Relaxed structures from a DFT study of these cases:
- an O vacancy with added S near the interface of amorphous Al2O3 on amorphous InGaZnO4
- an O vacancy near the interface of amorphous Al2O3 on amorphous InGaZnO4

They can include metastable forms and reference structures, such as a clean host or a free molecule. Learned potentials proposed many of the starting structures, and made any amorphous part.

A periodic cell (Al52Ga20In20O157SZn20, charge +3, net moment 1 μB), relaxed in r2SCAN:
270
Lattice="11 0 0 0 11 0 0 0 25.6374" pbc="T T T"
Ga 8.271 3.738 0.1
O 7.58 9.466 0.206
O 0.282 9.901 0.227
In 2.606 3.979 0.481
Zn 6.867 0.161 0.742
Zn 3.521 0.557 0.694
O 5.725 7.19 0.657
In 9.417 9.088 1.038
Ga 5.702 5.306 1.082
In 3.61 7.536 1.073
O 1.424 7.724 1.142
O 5.814 3.23 1.158
O 8.996 5.222 1.169
In 0.014 6.152 1.23
O 3.852 5.402 1.332
O 3.02 2.221 1.648
Zn 0.107 2.888 1.603
O 9.149 3.019 1.609
O 3.339 9.83 1.609
O 0.284 0.974 1.688
Zn 1.464 9.642 1.823
O 0.949 4.477 2.218
O 5.775 0.293 2.387
O 8.746 10.627 2.412
O 9.635 7.529 2.537
Ga 5.814 2.138 2.567
O 6.402 5.562 2.867
Zn 8.432 5.856 3.04
Ga 10.323 0.287 3.077
O 4.3 7.708 3.092
Ga 2.855 2.058 3.454
O 0.369 9.732 3.469
In 4.255 9.89 3.505
Zn 8.888 2.914 3.553
O 7.223 2.081 3.739
O 1.015 6.713 3.712
O 4.614 2.707 3.886
Zn 4.969 4.727 3.961
Ga 1.329 4.87 4.007
Ga 10.72 7.995 3.988
In 7.345 10.924 4.102
O 2.919 0.398 4.181
Zn 2.846 7.13 4.231
O 9.382 4.583 4.284
In 6.025 7.339 4.296
O 10.107 1.495 4.446
O 1.643 3.01 4.407
O 5.998 9.402 4.508
O 3.194 5.207 4.595
O 7.929 6.886 4.984
Zn 1.581 10.24 4.982
O 2.901 8.847 5.095
O 8.761 10.056 5.411
Ga 5.679 2.458 5.513
O 6.165 4.252 5.522
Zn 0.145 2.956 5.695
O 10.659 8.151 5.805
O 6.591 0.947 5.901
O 0.842 4.906 5.922
In 8.282 4.972 5.983
O 5.037 6.83 6.115
In 9.728 0.571 6.41
In 2.783 4.105 6.434
O 4.114 2.383 6.6
In 8.646 8.24 6.566
Zn 0.244 6.509 6.746
O 0.772 10.785 6.659
In 3.834 8.301 6.884
Zn 2.696 0.943 7.046
O 9.704 2.655 7.014
O 1.494 2.569 7.242
O 4.135 10.417 7.237
Zn 5.657 5.399 7.319
O 9.372 6.291 7.394
O 1.725 7.625 7.559
In 6.339 10.806 7.582
O 7.005 8.796 7.722
Ga 0.743 9.237 7.721
O 7.398 4.404 7.796
O 8.416 0.407 8.066
O 4.013 4.534 8.124
In 8.056 2.525 8.499
Ga 4.392 2.672 8.548
O 6.05 1.846 8.629
O 10.076 9.02 8.573
In 0.177 3.071 8.808
Zn 8.483 5.497 9.029
O 4.139 8.33 9.006
O 3.291 1.157 9.087
O 1.877 9.778 9.135
Ga 3.852 10.239 9.13
O 5.941 6.13 9.228
Zn 2.242 7.628 9.52
O 10.869 1.174 9.616
In 6.268 8.162 9.579
O 9.368 3.777 9.689
O 5.722 10.341 9.711
In 9.342 10.846 9.878
Zn 1.576 0.51 9.982
O 1.597 3.868 10.118
Ga 4.641 5.217 10.13
Ga 9.992 7.88 10.097
O 8.313 7.067 10.209
O 4.5 3.362 10.379
O 0.517 6.933 10.359
Zn 6.09 1.175 10.512
O 8.037 1.39 10.546
O 3.229 6.389 10.728
Ga 2.87 2.981 11.2
O 9.788 9.353 11.265
In 1.277 5.4 11.605
S 3.158 10.007 11.641
O 2.127 1.356 11.678
In 9.083 2.705 11.734
O 5.502 5.736 11.948
Zn 7.574 6.242 11.918
Ga 4.37 7.203 12.02
O 5.781 8.448 12.021
O 5.327 1.252 12.251
O 10.803 3.728 12.342
O 8.256 4.542 12.419
O 2.822 4.214 12.553
Zn 5.188 10.362 12.56
O 10.155 1.084 12.763
Ga 0.959 1.184 13.1
Ga 9.762 8.929 13.062
O 8.281 7.737 13.152
Zn 4.397 4.709 13.433
O 3.278 7.479 13.415
O 0.487 8.23 13.445
Ga 2.165 9.085 13.466
O 0.508 5.609 13.579
Ga 6.027 2.028 13.713
O 7.876 2.183 13.729
Ga 6.718 8.383 13.829
O 5.969 3.828 14.033
Al 7.823 4.094 14.084
O 6.354 10.166 14.12
O 1.439 10.726 14.054
Al 0.081 4.018 14.201
O 1.05 2.54 14.277
O 9.483 9.912 14.565
Al 0.579 6.934 14.673
In 9.344 1.03 14.807
O 9.441 3.823 14.905
O 7.485 5.622 15.027
O 3.101 9.22 15.139
O 5.718 7.613 15.237
O 4.158 5.699 15.262
Al 3.677 7.513 15.32
O 5.384 1.448 15.386
O 2.002 6.756 15.639
O 10.184 7.21 15.674
Al 6.229 10.924 15.723
O 3.124 3.401 15.81
Al 5.848 5.693 15.823
Al 1.968 10.424 15.781
O 0.731 4.292 15.996
Al 1.443 2.53 16.069
Al 2.502 5.051 16.056
Al 8.607 6.493 16.139
Al 9.823 8.976 16.053
O 7.874 0.287 16.256
O 2.286 1.021 16.326
O 8.168 8.278 16.343
O 10.559 1.885 16.416
Al 4.624 2.746 16.43
O 0.441 9.668 16.419
Al 9.755 3.521 16.714
O 5.751 4.115 16.777
O 5.523 9.75 16.813
Al 6.515 8.232 16.969
O 8.909 5.107 17.225
O 8.055 2.776 17.262
O 3.968 7.651 17.289
O 6.692 6.406 17.357
Al 7.269 4.294 17.663
O 2.713 10.146 17.674
Al 7.914 1.123 17.817
O 2.532 5.221 17.827
O 4.308 1.93 17.94
Al 4.182 9.303 17.867
O 1.546 2.598 18.059
Al 0.963 9.572 18.136
Al 2.641 1.064 18.17
Al 2.756 6.868 18.359
O 10.316 3.489 18.499
O 1.386 7.928 18.555
O 10.199 9.084 18.615
O 6.487 0.515 18.666
Al 10.911 1.793 18.705
Al 1.189 4.313 18.657
O 6.762 8.501 18.739
O 9.35 0.808 18.779
O 0.898 0.22 18.851
O 0.126 5.724 18.893
Al 9.468 5.026 19.241
Al 7.223 6.787 19.17
O 8.958 6.815 19.33
Al 10.709 7.418 19.285
O 7.46 4.739 19.356
Al 5.113 1.494 19.484
O 4.561 9.347 19.644
Al 9.483 10.293 19.687
Al 6.391 9.966 19.824
O 3.371 0.854 19.896
O 3.486 6.736 19.961
O 1.915 4.247 20.346
O 5.967 2.819 20.431
O 5.968 6.403 20.368
O 0.47 1.924 20.481
O 7.999 10.179 20.541
Al 0.974 0.202 20.755
Al 6.152 4.637 20.791
Al 4.86 7.766 20.76
O 2.046 9.749 20.844
O 5.611 0.361 20.929
O 9.783 4.669 20.964
O 0.128 7.459 21.001
Al 3.741 10.426 20.982
Al 2.974 5.478 21.083
O 10.444 10.378 21.109
Al 1.326 3.019 21.494
O 6.208 8.794 21.486
O 4.399 4.571 21.656
Al 6.58 1.715 21.762
Al 0.081 5.775 21.832
Al 1.664 8.161 21.777
O 3.628 8.302 21.999
O 1.863 6.298 22.172
Al 7.62 9.586 22.156
O 8.241 2.301 22.253
O 7.188 4.829 22.3
Al 8.865 4.142 22.401
O 2.709 2.435 22.494
O 1.007 0.443 22.569
O 0.506 4.019 22.651
O 3.877 10.932 22.779
Al 4.152 3.349 22.912
Al 10.621 10.205 22.884
O 9.079 9.051 23.001
O 7.104 0.107 23.11
O 5.605 2.34 23.135
O 9.83 5.972 23.083
Al 2.475 0.851 23.329
O 0.768 8.823 23.287
O 5.048 6.484 23.577
Al 4.157 7.947 23.627
Al 6.585 5.77 23.681
Al 5.368 10.857 23.747
Al 8.468 1.368 23.775
Al 9.309 7.451 23.78
O 9.947 0.454 24.172
O 9.31 3.663 24.167
O 7.606 7.145 24.205
O 5.388 9.147 24.241
Al 0.087 3.96 24.326
O 4.068 3.47 24.677
O 2.852 8.066 24.772
O 2.135 0.544 24.987
Al 5.69 2.623 25.038
Al 1.063 8.379 25.019
O 6.681 4.628 25.085
O 7.519 1.953 25.196
Al 6.568 8.209 25.18
O 5.203 0.801 25.261
O 0.533 2.563 25.302
O 0.999 5.141 25.258
O 10.271 7.628 25.276
Al 0.399 0.738 25.456

A periodic cell (Al52Ga20In20O157SZn20, charge +4), relaxed in r2SCAN:
270
Lattice="11 0 0 0 11 0 0 0 25.6374" pbc="T T T"
O 0.281 9.91 0.248
Ga 8.29 3.761 0.267
O 7.575 9.471 0.25
In 2.589 3.959 0.495
Zn 6.949 0.241 0.695
Zn 3.554 0.538 0.69
O 5.695 7.173 0.66
Ga 5.694 5.285 1.095
O 8.972 5.315 1.121
In 3.57 7.503 1.089
In 9.418 9.086 1.068
O 5.854 3.239 1.179
In 10.962 6.145 1.182
O 1.394 7.717 1.163
O 3.843 5.381 1.359
O 3.098 2.211 1.645
O 9.132 2.767 1.616
Zn 0.053 2.892 1.64
O 3.357 9.799 1.597
O 0.411 0.973 1.738
Zn 1.478 9.646 1.84
O 0.934 4.492 2.206
O 5.835 0.297 2.374
O 8.791 10.644 2.431
Ga 5.8 2.133 2.578
O 9.661 7.547 2.569
O 6.405 5.556 2.885
Zn 8.461 5.835 2.983
Ga 10.371 0.305 3.079
O 4.317 7.681 3.103
Ga 2.865 2.041 3.438
Zn 8.87 2.88 3.518
O 0.399 9.737 3.495
In 4.306 9.88 3.471
O 7.169 2.123 3.818
O 1.048 6.719 3.79
O 4.61 2.714 3.905
Zn 4.974 4.717 3.969
Ga 1.329 4.861 4
Ga 10.746 8.009 4.011
In 7.38 10.923 4.099
O 2.971 0.38 4.156
O 9.389 4.554 4.244
Zn 2.882 7.114 4.259
In 6.071 7.326 4.295
O 1.64 2.995 4.368
O 10.103 1.488 4.465
O 6.039 9.385 4.476
O 3.2 5.191 4.596
O 7.969 6.873 4.998
Zn 1.639 10.249 4.975
O 2.948 8.838 5.088
O 8.781 10.028 5.419
Ga 5.726 2.425 5.497
O 6.176 4.251 5.561
Zn 0.164 2.91 5.679
O 10.698 8.151 5.846
O 6.641 0.919 5.925
O 0.851 4.863 5.925
In 8.339 4.968 5.96
O 5.06 6.8 6.103
In 9.751 0.541 6.418
In 2.805 4.059 6.425
O 4.162 2.353 6.611
In 8.67 8.225 6.586
O 0.798 10.763 6.639
Zn 0.291 6.476 6.746
In 3.87 8.281 6.885
O 9.746 2.619 7.037
Zn 2.72 0.905 7.077
O 1.53 2.513 7.201
O 4.171 10.396 7.229
Zn 5.699 5.366 7.3
O 9.416 6.265 7.389
O 1.754 7.608 7.553
In 6.388 10.782 7.595
O 7.006 8.759 7.709
Ga 0.716 9.196 7.66
O 7.445 4.41 7.784
O 8.457 0.389 8.091
O 4.046 4.514 8.102
In 8.086 2.512 8.503
O 10.063 8.999 8.546
O 6.089 1.832 8.65
Ga 4.421 2.632 8.554
In 0.235 2.978 8.803
Zn 8.557 5.474 9.023
O 4.172 8.314 8.991
O 3.318 1.1 9.105
O 1.869 9.721 9.1
Ga 3.921 10.22 9.12
O 5.926 6.098 9.194
Zn 2.226 7.659 9.54
O 0.025 1.053 9.592
In 6.293 8.134 9.578
O 9.424 3.764 9.657
O 5.779 10.319 9.713
In 9.389 10.873 9.91
O 1.639 3.927 10.001
Ga 4.571 5.211 10.06
Ga 9.967 7.885 10.079
Zn 1.683 0.331 10.164
O 8.293 7.045 10.193
O 0.482 6.932 10.338
O 4.485 3.359 10.361
Zn 6.157 1.156 10.531
O 8.1 1.435 10.553
O 3.186 6.376 10.689
Ga 2.829 3.018 11.142
O 9.763 9.341 11.259
In 1.128 5.34 11.564
S 3.131 9.804 11.554
O 2.067 1.449 11.671
In 9.15 2.773 11.744
O 5.444 5.751 11.912
Zn 7.533 6.248 11.921
Ga 4.291 7.228 11.979
O 5.754 8.43 12.016
O 5.316 1.225 12.229
O 10.888 3.697 12.284
O 8.152 4.532 12.395
O 2.811 4.252 12.508
Zn 5.106 10.351 12.54
O 10.115 1.062 12.785
Ga 0.919 1.243 13.086
O 8.246 7.74 13.149
Ga 9.733 8.933 13.06
Zn 4.383 4.738 13.389
O 3.255 7.48 13.429
O 0.459 8.249 13.45
Ga 2.131 9.106 13.457
O 0.574 5.619 13.605
Ga 5.996 2.021 13.693
O 7.838 2.199 13.755
Ga 6.676 8.395 13.814
O 5.917 3.829 14.012
O 1.434 10.765 14.025
Al 0.06 4.016 14.098
Al 7.787 4.089 14.074
O 6.293 10.171 14.107
O 1.05 2.558 14.307
O 9.44 9.912 14.561
Al 0.577 6.95 14.672
In 9.308 1.032 14.804
O 9.437 3.855 14.861
O 7.453 5.611 15.03
O 3.075 9.24 15.129
O 4.127 5.706 15.249
O 5.699 7.618 15.242
Al 3.658 7.529 15.316
O 5.349 1.457 15.371
O 1.982 6.787 15.674
O 10.171 7.223 15.659
Al 6.198 10.934 15.713
O 3.093 3.42 15.822
Al 5.814 5.703 15.823
Al 1.942 10.452 15.756
O 0.683 4.296 16.037
Al 9.8 8.982 16.038
Al 1.421 2.544 16.081
Al 2.462 5.066 16.052
Al 8.596 6.5 16.103
O 7.845 0.3 16.248
O 2.272 1.036 16.329
O 8.152 8.272 16.348
O 10.541 1.899 16.407
Al 4.603 2.757 16.417
O 0.417 9.686 16.408
Al 9.794 3.573 16.672
O 5.736 4.12 16.766
O 5.509 9.761 16.816
Al 6.496 8.236 16.964
O 8.068 2.808 17.238
O 8.916 5.144 17.222
O 3.95 7.667 17.285
O 6.663 6.404 17.365
Al 7.264 4.316 17.638
O 2.693 10.16 17.678
Al 7.907 1.156 17.797
O 2.499 5.237 17.829
O 4.301 1.946 17.936
Al 4.164 9.319 17.862
O 1.531 2.6 18.068
Al 0.944 9.592 18.119
Al 2.634 1.08 18.165
Al 2.731 6.888 18.34
O 10.318 3.519 18.495
O 1.359 7.947 18.569
O 10.178 9.103 18.62
O 6.487 0.544 18.656
Al 10.896 1.808 18.707
Al 1.174 4.31 18.655
O 6.744 8.505 18.738
O 9.336 0.834 18.775
O 0.876 0.225 18.859
O 0.121 5.742 18.954
Al 9.438 5.032 19.231
Al 7.196 6.79 19.166
O 7.457 4.748 19.345
O 8.944 6.83 19.35
Al 10.682 7.449 19.277
Al 5.12 1.532 19.48
O 4.541 9.358 19.641
Al 9.47 10.323 19.691
Al 6.379 9.984 19.805
O 3.333 0.91 19.895
O 3.468 6.745 19.941
O 1.903 4.243 20.347
O 5.947 6.401 20.371
O 0.449 1.933 20.485
O 5.977 2.817 20.471
O 7.984 10.195 20.538
Al 0.98 0.207 20.749
Al 4.843 7.781 20.75
Al 6.149 4.632 20.804
O 5.562 0.364 20.889
O 2.082 9.767 20.868
O 9.753 4.697 20.964
O 0.112 7.468 21.017
Al 3.771 10.509 20.957
Al 2.966 5.482 21.053
O 10.452 10.368 21.11
Al 1.327 3.007 21.5
O 6.189 8.795 21.478
O 4.38 4.598 21.67
Al 6.591 1.663 21.83
Al 0.04 5.75 21.848
Al 1.685 8.206 21.805
O 3.611 8.209 22.032
O 1.806 6.303 22.12
Al 7.588 9.623 22.163
O 8.258 2.337 22.257
O 7.179 4.858 22.314
Al 8.842 4.165 22.405
O 2.708 2.455 22.518
O 1.009 0.469 22.559
O 0.471 4.01 22.646
O 3.876 10.926 22.775
Al 4.153 3.375 22.938
Al 10.604 10.246 22.899
O 6.997 0.114 23.035
O 9.061 9.079 23.008
O 5.616 2.398 23.148
O 9.778 5.948 23.103
Al 2.483 0.853 23.33
O 0.762 8.854 23.289
Al 6.589 5.763 23.724
O 5.021 6.435 23.657
Al 4.149 7.92 23.664
Al 9.277 7.469 23.784
Al 5.355 10.833 23.766
Al 8.688 1.692 23.873
O 9.998 0.526 24.201
O 9.32 3.54 24.199
O 7.58 7.168 24.213
Al 0.108 3.936 24.339
O 5.365 9.126 24.271
O 4.074 3.491 24.702
O 2.821 8.035 24.78
O 2.157 0.526 24.987
Al 5.713 2.639 25.036
Al 1.044 8.392 25.031
O 6.708 4.617 25.108
O 7.521 1.963 25.211
O 0.998 5.153 25.229
Al 6.563 8.224 25.22
O 5.21 0.812 25.256
O 0.597 2.576 25.343
O 10.267 7.655 25.254
Al 0.448 0.743 25.502

A periodic cell (Al52Ga20In20O157SZn20, charge +2), relaxed in r2SCAN:
270
Lattice="11 0 0 0 11 0 0 0 25.6374" pbc="T T T"
Ga 8.293 3.756 0.324
O 7.553 9.457 0.253
O 0.27 9.9 0.252
In 2.565 3.92 0.494
Zn 6.953 0.251 0.62
Zn 3.547 0.544 0.668
O 5.665 7.181 0.684
Ga 5.706 5.295 1.078
O 8.946 5.33 1.131
In 3.531 7.422 1.105
In 9.398 9.053 1.056
O 5.891 3.22 1.178
In 10.923 6.122 1.197
O 1.368 7.691 1.165
O 3.849 5.317 1.368
O 9.079 2.647 1.607
Zn 10.985 2.892 1.64
O 3.317 9.822 1.59
O 0.436 0.971 1.732
O 3.077 2.179 1.667
Zn 1.445 9.602 1.835
O 0.927 4.461 2.236
O 5.877 0.288 2.344
O 8.82 10.563 2.473
Ga 5.859 2.116 2.57
O 9.666 7.551 2.592
O 6.389 5.558 2.873
Ga 10.385 0.3 3.049
Zn 8.447 5.831 3.005
O 4.222 7.634 3.135
In 4.313 9.781 3.383
Ga 2.89 2.073 3.458
Zn 8.886 2.907 3.501
O 0.442 9.752 3.531
O 1.081 6.75 3.809
O 7.196 2.089 3.892
O 4.646 2.725 3.857
Zn 4.924 4.725 3.917
Ga 1.348 4.885 4.004
Ga 10.765 8.006 4.022
In 7.346 10.852 4.048
O 9.385 4.575 4.247
O 3.11 0.396 4.276
In 6.02 7.249 4.344
O 10.126 1.486 4.417
Zn 2.874 7.155 4.448
O 6.033 9.3 4.359
O 1.69 2.975 4.468
O 3.193 5.193 4.627
O 7.922 6.85 5.063
Zn 1.612 10.28 5.056
O 2.975 8.924 5.259
Ga 5.879 2.519 5.41
O 6.22 4.31 5.498
O 8.571 10.066 5.557
Zn 0.034 3.009 5.696
O 6.17 0.723 5.783
O 0.817 4.88 5.888
O 10.668 8.165 5.856
Zn 4.103 0.494 5.969
In 8.329 4.885 6.016
O 5.008 6.881 6.188
In 9.666 0.618 6.347
In 2.733 3.955 6.399
O 4.199 2.359 6.512
In 8.641 8.186 6.622
O 0.581 10.77 6.598
O 9.349 2.77 6.724
Zn 0.249 6.469 6.751
In 3.824 8.284 7.098
O 1.274 2.623 7.319
Zn 5.626 5.431 7.363
O 9.401 6.258 7.411
O 4.436 10.315 7.405
O 1.733 7.549 7.623
Ga 0.736 9.185 7.651
In 6.554 10.778 7.683
O 7.333 4.471 7.862
O 7.082 8.762 7.894
O 4.003 4.484 7.985
O 8.547 0.449 8.115
Zn 1.582 0.916 8.283
Ga 4.53 2.706 8.424
O 6.167 1.803 8.506
In 8.13 2.597 8.517
O 10.159 8.994 8.631
O 1.994 10.08 8.71
In 0.221 3.278 9.024
Zn 8.407 5.598 9.04
Ga 3.81 10.383 9.248
O 3.41 1.398 9.306
O 5.896 6.22 9.291
O 4.014 8.406 9.26
O 0.055 1.262 9.501
Zn 2.269 7.36 9.546
O 9.386 3.906 9.671
In 6.219 8.237 9.733
O 5.71 10.409 9.861
In 9.584 10.943 9.937
O 1.891 3.804 10.031
Ga 10.073 7.852 10.139
O 4.826 3.362 10.277
O 8.362 7.089 10.281
Ga 4.837 5.184 10.351
O 0.562 6.813 10.398
Zn 6.203 1.296 10.499
O 8.158 1.484 10.525
O 3.28 6.242 10.822
Ga 3.139 2.674 10.925
O 9.848 9.358 11.269
In 1.402 5.135 11.625
S 2.9 10.477 11.613
O 2.33 1.032 11.824
In 9.175 2.793 11.781
Zn 7.68 6.263 11.988
O 5.673 8.504 12.017
O 5.543 5.768 12.088
Ga 4.344 7.171 12.085
O 5.32 1.321 12.206
O 10.988 3.612 12.24
O 3.004 3.829 12.397
O 8.154 4.507 12.411
Zn 5.128 10.416 12.406
O 10.115 1.016 12.745
Ga 0.895 1.229 13.092
O 8.235 7.816 13.148
Ga 9.761 8.972 13.061
O 3.224 7.618 13.392
O 0.477 8.237 13.422
Zn 4.317 4.553 13.493
Ga 2.12 9.186 13.461
O 0.793 5.536 13.622
Ga 6.013 2.011 13.725
O 7.86 2.173 13.764
Ga 6.655 8.45 13.803
O 5.944 3.801 14.104
Al 0.093 3.977 14.051
Al 7.79 4.079 14.08
O 6.268 10.224 14.073
O 1.347 10.764 14.101
O 1.06 2.525 14.315
Al 0.617 6.922 14.622
O 9.459 9.915 14.577
In 9.323 1.024 14.818
O 9.468 3.862 14.83
O 7.462 5.625 15.008
O 3.072 9.274 15.147
O 4.117 5.731 15.203
O 5.7 7.64 15.219
Al 3.64 7.558 15.325
O 5.331 1.452 15.393
O 10.174 7.193 15.572
O 1.981 6.809 15.687
Al 6.184 10.934 15.708
O 3.1 3.439 15.809
Al 5.816 5.703 15.791
Al 1.929 10.45 15.809
Al 9.827 8.95 16.022
Al 1.421 2.54 16.086
O 0.681 4.28 16.058
Al 2.441 5.078 16.061
Al 8.607 6.491 16.087
O 7.831 0.29 16.242
O 2.282 1.041 16.351
O 10.538 1.889 16.417
Al 4.6 2.77 16.433
O 8.184 8.262 16.359
O 0.415 9.66 16.446
Al 9.815 3.579 16.661
O 5.719 4.144 16.781
O 5.508 9.749 16.806
Al 6.517 8.238 16.963
O 8.053 2.798 17.21
O 8.908 5.131 17.194
O 6.662 6.416 17.341
O 3.944 7.663 17.283
Al 7.266 4.31 17.628
O 2.69 10.157 17.693
Al 7.896 1.15 17.791
O 2.511 5.234 17.832
Al 4.164 9.311 17.863
O 4.294 1.966 17.955
O 1.525 2.608 18.074
Al 2.627 1.089 18.185
Al 0.939 9.579 18.163
Al 2.732 6.882 18.358
O 10.297 3.511 18.492
O 1.366 7.94 18.59
O 6.474 0.535 18.65
Al 10.883 1.81 18.703
Al 1.158 4.327 18.652
O 6.743 8.507 18.732
O 10.188 9.098 18.666
O 9.323 0.827 18.774
O 0.87 0.232 18.861
O 0.104 5.747 18.898
Al 9.446 5.04 19.229
Al 7.195 6.787 19.158
O 7.452 4.738 19.332
O 8.931 6.824 19.337
Al 10.68 7.433 19.315
Al 5.118 1.52 19.492
O 4.534 9.346 19.64
Al 9.458 10.323 19.703
Al 6.367 9.973 19.813
O 3.332 0.894 19.902
O 3.459 6.742 19.961
O 1.881 4.258 20.352
O 5.943 6.39 20.357
O 0.441 1.938 20.483
O 5.992 2.801 20.471
O 7.969 10.199 20.543
Al 0.959 0.215 20.758
Al 6.146 4.623 20.796
Al 4.838 7.765 20.763
O 5.556 0.353 20.892
O 2.045 9.763 20.861
O 9.771 4.702 20.958
O 0.093 7.47 21.039
Al 3.743 10.473 20.962
Al 2.951 5.484 21.082
O 10.421 10.406 21.129
Al 1.307 3.022 21.497
O 6.189 8.779 21.475
O 4.379 4.578 21.649
Al 6.598 1.654 21.836
Al 0.055 5.78 21.842
Al 1.653 8.175 21.794
O 3.603 8.251 22.027
O 1.828 6.287 22.181
Al 7.579 9.613 22.163
O 8.266 2.341 22.267
O 7.183 4.858 22.308
Al 8.863 4.196 22.402
O 2.695 2.465 22.514
O 0.996 0.476 22.567
O 0.452 3.998 22.661
O 3.858 10.934 22.77
Al 4.146 3.376 22.93
Al 10.6 10.243 22.905
O 6.971 0.097 23.03
O 9.049 9.075 23.02
O 5.613 2.405 23.14
O 9.774 5.93 23.114
Al 2.471 0.864 23.321
O 0.76 8.857 23.298
O 5.012 6.433 23.63
Al 6.57 5.759 23.712
Al 4.124 7.899 23.657
Al 9.262 7.455 23.78
Al 5.335 10.818 23.751
Al 8.717 1.731 23.884
O 10 0.533 24.219
O 9.317 3.541 24.227
O 7.563 7.161 24.218
Al 0.098 3.95 24.349
O 5.336 9.118 24.274
O 4.062 3.47 24.704
O 2.812 8.012 24.801
O 2.149 0.533 24.979
Al 5.722 2.644 25.02
Al 1.031 8.373 25.025
O 6.693 4.607 25.101
O 5.195 0.81 25.239
O 7.505 1.946 25.183
Al 6.529 8.209 25.222
O 0.989 5.153 25.257
O 10.255 7.644 25.25
O 0.605 2.588 25.357
Al 0.445 0.741 25.506
